Relaxed crystal structures

WO3 (P21/c), relaxed in r2SCAN+rVV10:
{"group": "P2_1/c", "cell": {"a": 7.382, "b": 7.351, "c": 10.428, "beta": 133.49}, "sites": [["W", "4e", 0.0481, 0.017, 0.281], ["W", "4e", 0.4829, 0.5103, 0.7158], ["O", "4e", 0.0196, 0.2452, 0.7198], ["O", "4e", 0.2052, 0.036, 0.9949], ["O", "4e", 0.2165, 0.0448, 0.5072], ["O", "4e", 0.2863, 0.5432, 0.2915], ["O", "4e", 0.296, 0.5423, 0.7929], ["O", "4e", 0.4905, 0.7442, 0.2034]]}

K2WO4 (Pnma), relaxed in r2SCAN+rVV10:
{"group": "Pnma", "cell": {"a": 7.824, "b": 6.256, "c": 10.469}, "sites": [["K", "4c", 0.6704, 0.25, 0.4334], ["K", "4c", 1.0144, 0.25, 0.7175], ["W", "4c", 0.2098, 0.25, 0.4081], ["O", "4c", 0.9929, 0.25, 0.4565], ["O", "4c", 0.3473, 0.25, 0.5447], ["O", "8d", 0.2535, 0.02, 0.3136]]}

Cs2WO4 (C2/m), relaxed in r2SCAN+rVV10:
{"group": "C2/m", "cell": {"a": 13.388, "b": 6.421, "c": 7.994, "beta": 113.92}, "sites": [["Cs", "4i", 0.006, 0, 0.2452], ["Cs", "4i", 0.3349, 0, 0.2629], ["W", "4i", 0.3365, 0, 0.7846], ["O", "4i", 0.1964, 0, 0.6264], ["O", "4i", 0.4246, 0, 0.6668], ["O", "8j", 0.1388, 0.2731, 0.0765]]}
